Relaxed crystal structures

CdSiN2 (Pna21), relaxed in HSE06:
{"group": "Pna2_1", "cell": {"a": 5.383, "b": 6.692, "c": 5.241}, "sites": [["Cd", "4a", 0.0775, 0.6237, 0.989], ["Si", "4a", 0.0629, 0.125, -0.0075], ["N", "4a", 0.0379, 0.081, 0.32], ["N", "4a", 0.1244, 0.6691, 0.4157]]}

Mg3CdS4 (Pmn21), relaxed in HSE06:
{"group": "Pmn2_1", "cell": {"a": 8.123, "b": 7.044, "c": 6.535}, "sites": [["Cd", "2a", 0, 0.8336, 0], ["Mg", "2a", 0, 0.1693, 0.499], ["Mg", "4b", 0.2504, 0.3336, -0.0014], ["S", "2a", 0, 0.836, 0.3911], ["S", "2a", 0, 0.1763, 0.8747], ["S", "4b", 0.2434, 0.3382, 0.3743]]}

Ca3CdO4 (Pm-3m), relaxed in HSE06:
{"group": "Pm-3m", "cell": {"a": 4.771}, "sites": [["Cd", "1a", 0, 0, 0], ["Ca", "3c", 0, 0.5, 0.5], ["O", "3d", 0.5, 0, 0], ["O", "1b", 0.5, 0.5, 0.5]]}

Ca4CdO5 (I4/m), relaxed in HSE06:
{"group": "I4/m", "cell": {"a": 7.545, "c": 4.782}, "sites": [["Cd", "2a", 0, 0, 0], ["Ca", "8h", 0.2014, 0.3985, 0], ["O", "2b", 0, 0, 0.5], ["O", "8h", 0.3017, 0.1006, 0]]}

SrCa2CdO4 (I4/mmm), relaxed in HSE06:
{"group": "I4/mmm", "cell": {"a": 4.9, "c": 9.618}, "sites": [["Cd", "2a", 0, 0, 0], ["Sr", "2b", 0, 0, 0.5], ["Ca", "4d", 0, 0.5, 0.25], ["O", "4c", 0, 0.5, 0], ["O", "4e", 0, 0, 0.2406]]}

Ca4CdO5 (R-3m), relaxed in HSE06:
{"group": "R-3m", "cell": {"a": 3.388, "c": 41.093}, "sites": [["Cd", "3a", 0, 0, 0], ["Ca", "6c", 0, 0, 0.2004], ["Ca", "6c", 0, 0, 0.3988], ["O", "6c", 0, 0, 0.0992], ["O", "6c", 0, 0, 0.3004], ["O", "3b", 0, 0, 0.5]]}

BaCa7Cd2O10 (R-3m), relaxed in HSE06:
{"group": "R-3m", "cell": {"a": 3.434, "c": 83.622}, "sites": [["Ba", "3a", 0, 0, 0], ["Cd", "6c", 0, 0, 0.7028], ["Ca", "6c", 0, 0, 0.4013], ["Ca", "6c", 0, 0, 0.1009], ["Ca", "6c", 0, 0, 0.8004], ["Ca", "3b", 0, 0, 0.5], ["O", "6c", 0, 0, 0.3537], ["O", "6c", 0, 0, 0.0521], ["O", "6c", 0, 0, 0.7511], ["O", "6c", 0, 0, 0.4506], ["O", "6c", 0, 0, 0.1502]]}
